Trigonal Sc2NO from first principles

The starting structure is a guess, made by putting other elements into another crystal's structure, and relaxing or resizing it with learned potentials.

We optimised the atoms and lattice with plane-wave r2SCAN in our DFT code, keeping the symmetry. For comparison we relaxed it with the hybrid HSE06 (our DFT code).

Computing times, on virtual CPUs of a shared AMD EPYC server
Method | k-points | One run
r2SCAN (our DFT code) | 14×14×14 | 34 s on 1 CPU
MS2 (VASP) | 14×14×14 | not given
HSE06 (our DFT code) | 11×11×11 | 26 s on 4 CPUs
RPA@r2SCAN (VASP) | n/a | not given
One run is the wall time to compute the 4-atom cell from scratch, at fixed geometry with those k-points, plus any analysis of its bands, orbitals and charges, which differs between methods. The RPA's time for a cell covers about twenty starts of its program, on the primitive cell and several k-meshes, which count as one run.

The plasma energy is the unscreened one, from the bands' slopes on the Fermi surface, which was sampled on a fine grid of its own, and not on the k-mesh. It is not the plasmon's energy, which is shifted by transitions between bands. Among metals that have been measured, Drude fits to optical data mostly come within 10% of such values for simple and noble metals. They are up to about 40% lower for transition metals and their compounds, and lower still for strongly correlated ones. The mean over directions is a root mean square. The resistivity is only the part that phonons cause in a perfect, ordered crystal, by the Boltzmann equation with harmonic phonons and no thermal expansion. In tests, half of 74 compounds measured 1.1 to 2 times r2SCAN's value, or 1.2 to 2.1 times PBEsol's, in part from their defects. A quarter measured more, carbides often several times as much, and a few about a third less than was computed. Oxides are less sure: in IrO₂, both functionals give only about a quarter of a clean crystal's value. The mean over directions is the inverse of the mean conductivity, and is near a polycrystal's value. HSE06 tends to make a metal's bands too wide and its moments too large, so a GGA is often nearer to measurement.

The crystal is trigonal (R-3m). Its primitive cell in JSON:
{"lattice_angstrom": [[-3.156, 0.0, 0.0], [1.578, -2.7332, 0.0], [1.578, 0.9111, 5.1804]], "species": ["N", "O", "Sc", "Sc"], "fractional": [[0.0, 0.5, 0.5], [0.0, 0.0, 0.0], [0.4921, 0.2461, 0.7382], [0.5079, 0.7539, 0.2618]]}

Method | Formation energy (eV/atom) | Volume per atom (Å³) | Resistivity from phonons at 300 K (mean over directions), in μΩ cm | Drude plasma energy (mean over directions), in eV
r2SCAN | −2.786 | 11.17 | 11.2 | 5.75
HSE06 | −2.638 | 11.09 | n/a | n/a

It has no band gap in r2SCAN, and the states at the Fermi level are mainly Sc d. It has none in HSE06 either.

At 0 K, r2SCAN finds no imaginary vibration in a supercell of 500 atoms. The RPA's numerical error is about 5 meV per atom in a crystal with a clear gap and 15 in one without, or at times three times that, so it doesn't resolve smaller differences. In RPA@r2SCAN (VASP), at the r2SCAN geometry, this crystal's formation energy from the elements is −2.667 eV/atom.